Relaxed structures from a DFT study of Os on Si's site in SiC (P63mc)

They can include metastable forms and reference structures, such as a clean host or a free molecule. Learned potentials proposed many of the starting structures, and made any amorphous part.

A periodic cell (C200OsSi199), relaxed in DD-r2SCAN (15.1% exact exchange):
400
Lattice="15.3472 0 0 -7.6736 13.2911 0 0 0 20.0951" pbc="T T T"
Si 6.139 0 0
Si 9.208 0 0
Si 12.277 0 0
Si -1.535 2.659 0
Si 4.603 2.659 0
Si 7.674 2.658 0
Si 10.742 2.658 0
Si 1.534 7.974 0
Si -0.001 10.633 0
Si 3.069 10.633 0
C 1.534 2.565 1.847
C -0.082 5.364 1.847
C 3.15 5.364 1.847
C 6.14 -0.001 1.884
C 9.208 0 1.884
C 12.276 -0.001 1.884
C 4.608 2.656 1.886
C 7.675 2.658 1.884
C 10.741 2.658 1.884
C 13.808 2.656 1.886
C 6.159 5.321 1.88
C 9.208 5.318 1.882
C 12.258 5.321 1.88
C -1.549 7.99 1.88
C 1.534 7.979 1.886
C 4.617 7.99 1.88
C 7.676 7.976 1.882
C 10.74 7.976 1.882
C -3.071 10.632 1.882
C -0.001 10.635 1.884
C 3.069 10.635 1.884
C 6.14 10.632 1.882
C 9.208 10.63 1.882
C -4.598 13.272 1.88
C 7.667 13.272 1.88
Si -0.017 1.746 2.516
Si 3.086 1.746 2.516
Si 6.142 1.77 2.513
Si 9.208 1.771 2.513
Si 12.274 1.77 2.513
Si -1.566 4.429 2.516
Os 1.534 4.431 2.517
Si 4.635 4.429 2.516
Si 7.681 4.43 2.513
Si 10.735 4.43 2.513
Si -3.075 7.092 2.512
Si -0.015 7.117 2.516
Si 3.084 7.117 2.516
Si 6.144 7.092 2.512
Si 9.208 7.089 2.511
Si -4.605 9.747 2.511
Si 7.674 9.747 2.511
Si -1.539 9.754 2.513
Si 1.534 9.751 2.513
Si 4.607 9.754 2.513
Si -6.139 12.399 2.512
Si -3.066 12.399 2.513
Si 0.001 12.406 2.513
Si 3.068 12.406 2.513
Si 6.134 12.399 2.513
C -0.001 1.768 4.405
C 3.069 1.768 4.405
C 6.139 1.772 4.403
C 9.208 1.772 4.403
C 12.277 1.772 4.403
C -1.539 4.432 4.405
C 4.608 4.432 4.405
C 7.675 4.43 4.403
C 10.741 4.43 4.403
C -3.071 7.089 4.403
C -0.004 7.091 4.405
C 3.073 7.091 4.405
C 6.14 7.089 4.403
C 9.208 7.089 4.402
C -4.605 9.747 4.402
C -1.536 9.748 4.403
C 1.534 9.747 4.403
C 4.604 9.748 4.403
C 7.673 9.747 4.402
C -6.139 12.404 4.403
C -3.069 12.404 4.403
C 0 12.405 4.403
C 3.069 12.405 4.403
C 6.138 12.404 4.403
C 1.534 4.431 4.526
Si 6.139 0 5.024
Si 9.208 0 5.024
Si 12.277 0 5.024
Si 1.534 2.647 5.047
Si -1.535 2.659 5.026
Si 4.604 2.659 5.026
Si 7.674 2.658 5.024
Si 10.742 2.658 5.024
Si -0.01 5.322 5.047
Si 3.079 5.322 5.047
Si 6.141 5.318 5.026
Si 9.208 5.317 5.024
Si 12.275 5.318 5.026
Si -4.605 7.975 5.024
Si -1.537 7.976 5.026
Si 1.534 7.974 5.026
Si 4.606 7.976 5.026
Si 7.674 7.975 5.024
Si -6.139 10.632 5.024
Si -3.07 10.633 5.024
Si 0 10.633 5.024
Si 3.069 10.633 5.024
Si 6.139 10.633 5.024
Si -4.604 13.288 5.026
Si 7.673 13.288 5.026
C 6.139 0 6.908
C 9.208 0 6.908
C 12.278 0 6.908
C 1.534 2.648 6.929
C -1.535 2.659 6.909
C 4.604 2.659 6.909
C 7.673 2.658 6.908
C 10.743 2.658 6.908
C -3.071 5.318 6.91
C -0.009 5.322 6.929
C 3.078 5.322 6.929
C 6.14 5.318 6.91
C 9.208 5.317 6.908
C -4.605 7.975 6.908
C -1.537 7.976 6.91
C 1.534 7.974 6.909
C 4.606 7.976 6.91
C 7.674 7.975 6.908
C -6.139 10.633 6.908
C -3.07 10.633 6.908
C 0 10.633 6.908
C 3.069 10.633 6.908
C 6.139 10.633 6.908
C -7.674 13.289 6.91
C -4.605 13.289 6.91
Si 1.534 0.88 7.546
Si 4.604 0.886 7.537
Si 7.673 0.886 7.536
Si 10.743 0.886 7.536
Si 13.812 0.886 7.537
Si -0.001 3.544 7.543
Si 3.07 3.544 7.543
Si 6.139 3.545 7.537
Si 9.208 3.545 7.537
Si 12.277 3.545 7.537
Si -1.54 6.206 7.546
Si 1.534 6.203 7.543
Si 4.609 6.206 7.546
Si 7.674 6.203 7.537
Si 10.742 6.203 7.537
Si -3.071 8.862 7.537
Si -0.001 8.861 7.537
Si 3.07 8.861 7.537
Si 6.139 8.862 7.537
Si 9.208 8.861 7.537
Si -4.604 11.518 7.537
Si -1.535 11.519 7.537
Si 1.534 11.519 7.536
Si 4.604 11.519 7.537
Si 7.673 11.518 7.537
C 1.534 0.882 9.433
C 4.604 0.886 9.427
C 7.673 0.886 9.426
C 10.743 0.886 9.426
C 13.812 0.886 9.427
C -0.001 3.544 9.432
C 3.07 3.544 9.432
C 6.139 3.545 9.427
C 9.208 3.545 9.427
C 12.277 3.545 9.427
C -1.538 6.205 9.433
C 1.534 6.204 9.432
C 4.607 6.205 9.433
C 7.674 6.203 9.427
C 10.742 6.203 9.427
C -3.07 8.861 9.427
C -0.001 8.861 9.427
C 3.069 8.861 9.427
C 6.139 8.861 9.427
C 9.208 8.861 9.427
C -4.604 11.518 9.427
C -1.535 11.519 9.427
C 1.534 11.519 9.426
C 4.604 11.519 9.427
C 7.673 11.518 9.427
Si 3.07 -0.001 10.05
Si 6.139 0 10.047
Si 9.208 0 10.047
Si 12.277 0 10.047
Si 15.346 -0.001 10.05
Si -1.536 2.658 10.049
Si 1.534 2.657 10.05
Si 4.604 2.658 10.049
Si 7.673 2.658 10.047
Si 10.743 2.658 10.047
Si -0.001 5.317 10.05
Si 3.07 5.317 10.05
Si 6.14 5.317 10.05
Si 9.208 5.317 10.047
Si 12.276 5.317 10.05
Si -4.605 7.975 10.047
Si -1.536 7.976 10.05
Si 1.534 7.975 10.049
Si 4.605 7.976 10.05
Si 7.674 7.975 10.047
Si -6.139 10.633 10.047
Si -3.07 10.633 10.047
Si 0 10.633 10.047
Si 3.069 10.633 10.047
Si 6.139 10.633 10.047
C -0.001 0 11.933
C 3.07 0 11.933
C 6.139 0 11.931
C 9.208 0 11.931
C 12.277 0 11.931
C -1.536 2.658 11.932
C 1.534 2.658 11.933
C 4.605 2.658 11.932
C 7.674 2.658 11.931
C 10.742 2.658 11.931
C -3.071 5.316 11.933
C -0.001 5.317 11.933
C 3.07 5.317 11.933
C 6.14 5.316 11.933
C 9.208 5.316 11.931
C -4.605 7.975 11.931
C -1.535 7.976 11.933
C 1.534 7.976 11.932
C 4.604 7.976 11.933
C 7.673 7.975 11.931
C -6.139 10.633 11.931
C -3.07 10.633 11.931
C 0 10.634 11.931
C 3.069 10.634 11.931
C 6.138 10.633 11.931
Si -0.001 1.772 12.56
Si 3.07 1.772 12.56
Si 6.139 1.772 12.56
Si 9.208 1.772 12.56
Si 12.277 1.772 12.56
Si -1.535 4.43 12.56
Si 1.534 4.431 12.56
Si 4.604 4.43 12.56
Si 7.674 4.43 12.559
Si 10.742 4.43 12.559
Si -3.07 7.089 12.559
Si 0 7.089 12.56
Si 3.069 7.089 12.56
Si 6.139 7.089 12.559
Si 9.208 7.089 12.559
Si -4.604 9.747 12.559
Si -1.535 9.748 12.559
Si 1.534 9.748 12.56
Si 4.604 9.748 12.559
Si 7.673 9.747 12.559
Si -6.139 12.405 12.559
Si -3.069 12.405 12.559
Si 0 12.405 12.56
Si 3.069 12.405 12.56
Si 6.138 12.405 12.559
C -0.001 1.772 14.449
C 3.07 1.772 14.449
C 6.139 1.772 14.449
C 9.208 1.772 14.45
C 12.277 1.772 14.449
C -1.536 4.43 14.449
C 1.534 4.431 14.449
C 4.604 4.43 14.449
C 7.674 4.43 14.449
C 10.742 4.43 14.449
C -3.07 7.089 14.449
C 0 7.089 14.449
C 3.069 7.089 14.449
C 6.139 7.089 14.449
C 9.208 7.088 14.449
C -4.604 9.747 14.449
C -1.535 9.748 14.449
C 1.534 9.748 14.449
C 4.604 9.748 14.449
C 7.673 9.747 14.449
C -6.139 12.405 14.449
C -3.068 12.405 14.449
C 0 12.405 14.45
C 3.069 12.405 14.45
C 6.137 12.405 14.449
Si 3.07 -0.001 15.068
Si 6.139 0 15.07
Si 9.208 0 15.071
Si 12.277 0 15.07
Si 15.346 -0.001 15.068
Si -1.536 2.658 15.069
Si 1.534 2.658 15.068
Si 4.605 2.658 15.069
Si 7.674 2.658 15.07
Si 10.742 2.658 15.07
Si -0.001 5.317 15.068
Si 3.07 5.317 15.068
Si 6.14 5.316 15.068
Si 9.208 5.316 15.069
Si 12.276 5.316 15.068
Si -4.605 7.975 15.069
Si -1.535 7.976 15.068
Si 1.534 7.976 15.069
Si 4.604 7.976 15.068
Si 7.673 7.975 15.069
Si -6.139 10.633 15.069
Si -3.069 10.633 15.069
Si 0 10.634 15.07
Si 3.069 10.634 15.07
Si 6.138 10.633 15.069
C 6.139 0 16.955
C 9.208 0 16.955
C 12.277 0 16.955
C 1.534 2.657 16.952
C 4.605 2.657 16.952
C 7.674 2.658 16.955
C 10.742 2.658 16.955
C 13.811 2.658 16.952
C -0.002 5.318 16.952
C 3.071 5.318 16.952
C 6.141 5.316 16.95
C 9.208 5.316 16.953
C 12.275 5.316 16.95
C -4.605 7.975 16.953
C -1.536 7.978 16.95
C 1.534 7.977 16.952
C 4.604 7.978 16.95
C 7.674 7.975 16.953
C -6.139 10.633 16.953
C -3.069 10.633 16.953
C 0 10.633 16.955
C 3.069 10.633 16.955
C 6.138 10.633 16.953
C -4.602 13.289 16.95
C 7.671 13.289 16.95
Si 1.534 0.88 17.573
Si 4.604 0.886 17.582
Si 7.673 0.886 17.584
Si 10.743 0.886 17.584
Si 13.812 0.886 17.582
Si -0.002 3.543 17.577
Si 3.071 3.543 17.577
Si 6.139 3.544 17.582
Si 9.208 3.545 17.583
Si 12.277 3.544 17.582
Si -1.541 6.206 17.573
Si 1.534 6.205 17.577
Si 4.609 6.206 17.573
Si 7.674 6.203 17.581
Si 10.742 6.203 17.581
Si -3.071 8.862 17.581
Si -0.001 8.861 17.582
Si 3.069 8.861 17.582
Si 6.14 8.862 17.581
Si 9.208 8.861 17.581
Si -4.604 11.518 17.581
Si -1.535 11.519 17.583
Si 1.534 11.519 17.584
Si 4.604 11.519 17.583
Si 7.673 11.518 17.581
C 1.534 0.871 19.457
C 4.604 0.886 19.473
C 7.673 0.886 19.474
C 10.743 0.886 19.474
C 13.813 0.886 19.473
C -0.002 3.544 19.467
C 3.071 3.544 19.467
C 6.138 3.545 19.473
C 9.208 3.545 19.473
C 12.278 3.545 19.473
C -1.549 6.21 19.457
C 1.534 6.204 19.467
C 4.617 6.21 19.457
C 7.676 6.204 19.47
C 10.74 6.204 19.47
C -3.072 8.863 19.47
C -0.001 8.861 19.473
C 3.069 8.861 19.473
C 6.141 8.863 19.47
C 9.208 8.861 19.471
C -4.604 11.516 19.47
C -1.535 11.519 19.473
C 1.534 11.519 19.474
C 4.604 11.519 19.473
C 7.673 11.516 19.47
Si 1.534 2.642 20.063
Si -0.014 5.325 20.063
Si 3.083 5.325 20.063
Si 6.144 5.318 20.091
Si 9.208 5.317 20.093
Si 12.272 5.318 20.091
Si -4.606 7.975 20.092
Si -1.539 7.979 20.091
Si 4.608 7.979 20.091
Si 7.674 7.975 20.092
Si -6.139 10.632 20.092
Si -3.07 10.633 20.093
Si 6.139 10.633 20.093
Si -4.603 13.286 20.091
Si 7.672 13.286 20.091

A periodic cell (C200OsSi199, charge -1, net moment 1 μB), relaxed in DD-r2SCAN (15.1% exact exchange):
400
Lattice="15.3472 0 0 -7.6736 13.2911 0 0 0 20.0951" pbc="T T T"
Si 3.063 0.004 0.002
Si 6.137 0.002 0.001
Si 9.209 0.002 0.001
Si 12.283 0.004 0.002
Si 7.673 2.66 -0.002
Si -0.001 5.31 0.002
Si -1.536 7.973 0.001
Si 1.535 7.973 0.001
Si 4.605 7.974 -0.002
Si 10.741 7.974 -0.002
Si -3.072 10.634 0.001
Si -0.001 10.633 0
Si 3.071 10.634 0.001
C 1.63 2.714 1.833
C 13.716 2.714 1.833
C 7.673 13.181 1.833
C 3.069 0 1.887
C 6.139 -0.001 1.885
C 9.207 -0.001 1.885
C 12.277 0 1.887
C 4.625 2.663 1.88
C 7.673 2.659 1.882
C 10.721 2.663 1.88
C -0.001 5.317 1.887
C 3.083 5.334 1.88
C 6.141 5.318 1.882
C 9.205 5.318 1.882
C 12.263 5.334 1.88
C -4.605 7.975 1.882
C -1.535 7.976 1.885
C 1.534 7.976 1.885
C 4.604 7.975 1.882
C 7.673 7.972 1.882
C -3.069 10.633 1.885
C -0.001 10.633 1.884
C 3.068 10.633 1.885
C 6.131 10.612 1.88
C 9.215 10.612 1.88
Os -0.001 1.772 2.514
Si 3.09 1.781 2.515
Si 6.144 1.774 2.511
Si 9.202 1.774 2.511
Si 12.256 1.781 2.514
Si -1.553 4.445 2.515
Si 1.552 4.445 2.515
Si 4.606 4.432 2.51
Si 7.673 4.431 2.51
Si 10.74 4.432 2.51
Si -3.074 7.093 2.511
Si -0.001 7.086 2.512
Si 3.073 7.093 2.511
Si 6.139 7.089 2.51
Si 9.207 7.089 2.51
Si -4.603 9.742 2.511
Si -1.535 9.747 2.512
Si 1.534 9.747 2.512
Si 4.602 9.742 2.511
Si 7.673 9.744 2.51
Si -6.136 12.383 2.514
Si -3.072 12.407 2.512
Si -0.001 12.405 2.512
Si 3.071 12.407 2.512
Si 6.135 12.383 2.514
C 3.069 1.775 4.407
C 6.139 1.773 4.403
C 9.207 1.773 4.403
C 12.277 1.775 4.407
C -1.537 4.43 4.407
C 1.536 4.43 4.407
C 4.604 4.431 4.403
C 7.673 4.431 4.402
C 10.742 4.431 4.403
C -3.071 7.089 4.403
C -0.001 7.088 4.404
C 3.07 7.089 4.403
C 6.139 7.089 4.402
C 9.208 7.089 4.402
C -4.605 9.746 4.403
C -1.535 9.747 4.403
C 1.534 9.747 4.403
C 4.604 9.746 4.403
C 7.673 9.746 4.403
C -6.141 12.404 4.407
C -3.071 12.406 4.404
C -0.001 12.405 4.403
C 3.07 12.406 4.404
C 6.14 12.404 4.407
C 0 1.773 4.582
Si -0.001 0.007 5.049
Si 3.063 0.004 5.023
Si 6.137 0.001 5.022
Si 9.209 0.001 5.022
Si 12.283 0.004 5.023
Si -1.529 2.655 5.049
Si 1.528 2.655 5.049
Si 4.601 2.658 5.023
Si 7.673 2.658 5.022
Si 10.746 2.658 5.023
Si -3.068 5.314 5.023
Si -0.001 5.31 5.023
Si 3.067 5.314 5.023
Si 6.138 5.316 5.022
Si 9.208 5.316 5.022
Si -4.604 7.975 5.022
Si -1.535 7.974 5.022
Si 1.534 7.974 5.022
Si 4.603 7.975 5.022
Si 7.673 7.976 5.022
Si -6.141 10.636 5.023
Si -3.071 10.634 5.022
Si -0.001 10.633 5.022
Si 3.07 10.634 5.022
Si 6.139 10.636 5.023
C 3.068 0.001 6.912
C 6.138 0.001 6.908
C 9.208 0.001 6.908
C 12.278 0.001 6.912
C 1.55 2.668 6.939
C 4.606 2.66 6.911
C 7.673 2.659 6.908
C 10.74 2.66 6.911
C 13.797 2.668 6.939
C -0.001 5.316 6.912
C 3.071 5.318 6.911
C 6.139 5.317 6.908
C 9.207 5.317 6.908
C 12.275 5.318 6.911
C -4.605 7.975 6.908
C -1.535 7.975 6.908
C 1.534 7.975 6.908
C 4.604 7.975 6.908
C 7.673 7.974 6.908
C -3.07 10.633 6.908
C -0.001 10.633 6.908
C 3.069 10.633 6.908
C 6.139 10.631 6.911
C 9.208 10.631 6.911
C 7.673 13.274 6.939
Si 1.533 0.887 7.543
Si 4.602 0.887 7.536
Si 7.673 0.887 7.535
Si 10.744 0.887 7.536
Si 13.814 0.887 7.543
Si -0.001 3.543 7.543
Si 3.074 3.548 7.549
Si 6.139 3.544 7.536
Si 9.207 3.544 7.536
Si 12.272 3.548 7.549
Si -1.535 6.201 7.536
Si 1.534 6.201 7.536
Si 4.604 6.203 7.536
Si 7.673 6.203 7.535
Si 10.742 6.203 7.536
Si -3.07 8.861 7.535
Si -0.001 8.86 7.535
Si 3.069 8.861 7.535
Si 6.138 8.861 7.536
Si 9.208 8.861 7.536
Si -4.606 11.52 7.536
Si -1.536 11.52 7.535
Si 1.535 11.52 7.535
Si 4.605 11.52 7.536
Si 7.673 11.513 7.549
C 1.535 0.886 9.435
C 4.604 0.887 9.428
C 7.673 0.887 9.426
C 10.742 0.887 9.428
C 13.811 0.886 9.435
C -0.001 3.546 9.435
C 3.075 3.548 9.438
C 6.14 3.545 9.427
C 9.207 3.545 9.427
C 12.271 3.548 9.438
C -1.536 6.203 9.428
C 1.535 6.203 9.428
C 4.605 6.204 9.427
C 7.673 6.203 9.426
C 10.742 6.204 9.427
C -3.07 8.861 9.426
C -0.001 8.861 9.426
C 3.069 8.861 9.426
C 6.138 8.86 9.427
C 9.208 8.86 9.427
C -4.605 11.519 9.428
C -1.535 11.519 9.426
C 1.534 11.519 9.426
C 4.604 11.519 9.428
C 7.673 11.513 9.438
Si -0.001 -0.001 10.05
Si 3.069 0 10.049
Si 6.138 0.001 10.046
Si 9.208 0.001 10.046
Si 12.277 0 10.049
Si -1.537 2.659 10.05
Si 1.536 2.659 10.05
Si 7.673 2.659 10.047
Si -0.001 5.317 10.049
Si 6.139 5.317 10.047
Si 9.207 5.317 10.047
Si -4.605 7.975 10.047
Si -1.535 7.975 10.046
Si 1.534 7.975 10.046
Si 4.604 7.975 10.047
Si 7.673 7.975 10.047
Si -3.07 10.633 10.046
Si -0.001 10.633 10.046
Si 3.069 10.633 10.046
Si 4.606 2.659 10.05
Si 10.741 2.659 10.05
Si -3.072 5.318 10.05
Si 3.071 5.318 10.05
Si -6.139 10.631 10.05
Si 6.138 10.631 10.05
C -0.001 0 11.934
C 3.07 0 11.933
C 6.139 0 11.931
C 9.207 0 11.931
C 12.276 0 11.933
C -1.536 2.659 11.934
C 1.535 2.659 11.934
C 4.605 2.658 11.934
C 7.673 2.658 11.931
C 10.741 2.658 11.934
C -3.07 5.319 11.934
C -0.001 5.318 11.933
C 3.069 5.319 11.934
C 6.139 5.317 11.931
C 9.208 5.317 11.931
C -4.604 7.975 11.931
C -1.535 7.976 11.931
C 1.534 7.976 11.931
C 4.603 7.975 11.931
C 7.673 7.975 11.931
C -6.138 10.632 11.934
C -3.069 10.633 11.931
C -0.001 10.633 11.931
C 3.068 10.633 11.931
C 6.137 10.632 11.934
Si -0.001 1.773 12.561
Si 3.069 1.772 12.561
Si 6.139 1.772 12.56
Si 9.207 1.772 12.56
Si 12.277 1.772 12.561
Si -1.535 4.431 12.561
Si 1.534 4.431 12.561
Si 4.604 4.431 12.56
Si 7.673 4.43 12.559
Si 10.742 4.431 12.56
Si -3.07 7.09 12.56
Si -0.001 7.09 12.56
Si 3.069 7.09 12.56
Si 6.138 7.089 12.559
Si 9.208 7.089 12.559
Si -4.603 9.747 12.56
Si -1.535 9.747 12.56
Si 1.534 9.747 12.56
Si 4.602 9.747 12.56
Si 7.673 9.747 12.56
Si -6.139 12.405 12.561
Si -3.069 12.405 12.56
Si -0.001 12.405 12.56
Si 3.068 12.405 12.56
Si 6.138 12.405 12.561
C -0.001 1.773 14.448
C 3.07 1.772 14.448
C 6.14 1.771 14.448
C 9.206 1.771 14.448
C 12.276 1.772 14.448
C -1.535 4.432 14.448
C 1.534 4.432 14.448
C 4.604 4.431 14.448
C 7.673 4.43 14.449
C 10.742 4.431 14.448
C -3.07 7.091 14.448
C -0.001 7.091 14.449
C 3.068 7.091 14.448
C 6.138 7.089 14.449
C 9.208 7.089 14.449
C -4.603 9.747 14.448
C -1.535 9.747 14.45
C 1.534 9.747 14.45
C 4.602 9.747 14.448
C 7.673 9.747 14.448
C -6.139 12.405 14.448
C -3.069 12.405 14.449
C -0.001 12.405 14.45
C 3.067 12.405 14.449
C 6.138 12.405 14.448
Si -0.001 0 15.071
Si 3.07 0 15.07
Si 6.139 0 15.072
Si 9.208 0 15.072
Si 12.276 0 15.07
Si -1.535 2.659 15.071
Si 1.534 2.659 15.071
Si 4.605 2.657 15.069
Si 7.673 2.658 15.071
Si 10.741 2.657 15.069
Si -3.069 5.318 15.069
Si -0.001 5.318 15.07
Si 3.068 5.318 15.069
Si 6.138 5.317 15.07
Si 9.208 5.317 15.07
Si -4.604 7.975 15.071
Si -1.535 7.975 15.072
Si 1.534 7.975 15.072
Si 4.603 7.975 15.071
Si 7.673 7.975 15.07
Si -6.138 10.633 15.069
Si -3.069 10.633 15.072
Si -0.001 10.633 15.072
Si 3.068 10.633 15.072
Si 6.137 10.633 15.069
C 3.071 -0.001 16.949
C 12.275 -0.001 16.949
C -1.537 2.659 16.949
C 1.536 2.659 16.949
C 4.607 2.657 16.948
C 10.739 2.657 16.948
C -3.07 5.32 16.948
C -0.001 5.319 16.949
C 3.069 5.32 16.948
C -6.137 10.631 16.948
C 6.135 10.631 16.948
C -7.674 13.29 16.949
C 6.139 0 16.955
C 9.207 0 16.955
C 7.673 2.658 16.953
C 6.139 5.317 16.952
C 9.208 5.317 16.952
C -4.604 7.975 16.953
C -1.535 7.976 16.955
C 1.534 7.976 16.955
C 4.603 7.975 16.953
C 7.673 7.975 16.952
C -3.069 10.633 16.955
C -0.001 10.633 16.955
C 3.068 10.633 16.955
Si 1.536 0.885 17.582
Si 4.602 0.887 17.584
Si 7.673 0.887 17.585
Si 10.744 0.887 17.584
Si 13.81 0.885 17.582
Si -0.001 3.547 17.582
Si 3.074 3.547 17.577
Si 6.138 3.544 17.582
Si 9.208 3.544 17.582
Si 12.272 3.547 17.577
Si -1.535 6.202 17.584
Si 1.534 6.202 17.584
Si 4.603 6.203 17.582
Si 7.673 6.203 17.583
Si 10.743 6.203 17.582
Si -3.07 8.861 17.585
Si -0.001 8.861 17.585
Si 3.069 8.861 17.585
Si 6.138 8.861 17.582
Si 9.208 8.861 17.582
Si -4.606 11.52 17.584
Si -1.536 11.519 17.585
Si 1.534 11.519 17.585
Si 4.604 11.52 17.584
Si 7.673 11.514 17.577
C 1.54 0.883 19.461
C 4.603 0.887 19.473
C 7.673 0.886 19.474
C 10.743 0.887 19.473
C 13.806 0.883 19.461
C 6.141 3.545 19.47
C 9.205 3.545 19.47
C -0.001 3.551 19.461
C 3.079 3.551 19.45
C 12.267 3.551 19.45
C -1.535 6.203 19.473
C 1.534 6.203 19.473
C 4.605 6.205 19.47
C 7.673 6.203 19.471
C 10.741 6.205 19.47
C -3.07 8.861 19.474
C -0.001 8.861 19.474
C 3.069 8.861 19.474
C 6.138 8.859 19.47
C 9.208 8.859 19.47
C -4.605 11.519 19.473
C -1.535 11.519 19.474
C 1.534 11.519 19.474
C 4.604 11.519 19.473
C 7.673 11.507 19.45
Si -0.001 0.007 20.087
Si -1.53 2.655 20.087
Si 1.529 2.655 20.087
Si 4.601 2.662 20.089
Si 10.745 2.662 20.089
Si 3.071 5.313 20.089
Si 6.138 5.317 20.092
Si 9.208 5.317 20.092
Si 12.275 5.313 20.089
Si 7.673 7.975 20.092
Si 6.143 10.634 20.089
Si 9.203 10.634 20.089
